Relaxed point defects in YSn4 (I4/m)

Each is one defect in a periodic cell, named by the atoms that it adds and removes. Nearby atoms may have rearranged, and its site needn't be the most stable one. Unless it was free, the lattice is the bulk crystal's, which may come from another functional.

One interstitial H atom (HSn28Y7), relaxed in r2SCAN with the lattice free:
36
Lattice="0.0017 -7.8185 0 7.8198 7.8167 0 19.5494 19.5419 14.9589" pbc="T T T"
Sn 2.869 -1.601 0.004
Sn 5.402 -0.873 2.133
Sn 6.924 2.422 2.115
Y 3.931 3.916 2.1
Sn 8.691 5.404 2.134
Sn 10.254 8.713 2.116
Y 7.824 0.014 4.24
Sn 9.362 2.976 4.242
Sn 10.79 6.293 4.246
Sn 6.282 4.861 4.264
Sn 12.674 9.37 4.259
Y 11.734 3.923 6.407
Sn 8.764 5.462 6.387
Sn 13.272 6.885 6.405
Sn 10.192 8.769 6.382
Sn 14.7 10.202 6.4
Sn 12.601 9.312 8.513
Sn 17.132 10.852 8.513
Sn 14.163 12.621 8.531
Sn 18.653 14.147 8.532
Y 15.661 15.641 8.547
Sn 14.598 10.124 10.642
Sn 16.648 13.308 10.699
Sn 21.134 14.641 10.653
Sn 17.949 16.677 10.687
Y 19.532 11.731 10.765
Sn 16.886 10.88 12.803
H 19.031 11.604 12.803
Sn 18.687 14.326 12.803
Y 23.436 15.634 12.803
Sn 20.427 17.01 12.803
Sn 22.007 20.462 12.803
Y 19.532 11.731 14.84
Sn 24.468 21.125 14.907
Sn 25.769 24.494 14.918
Sn 21.134 14.641 14.953
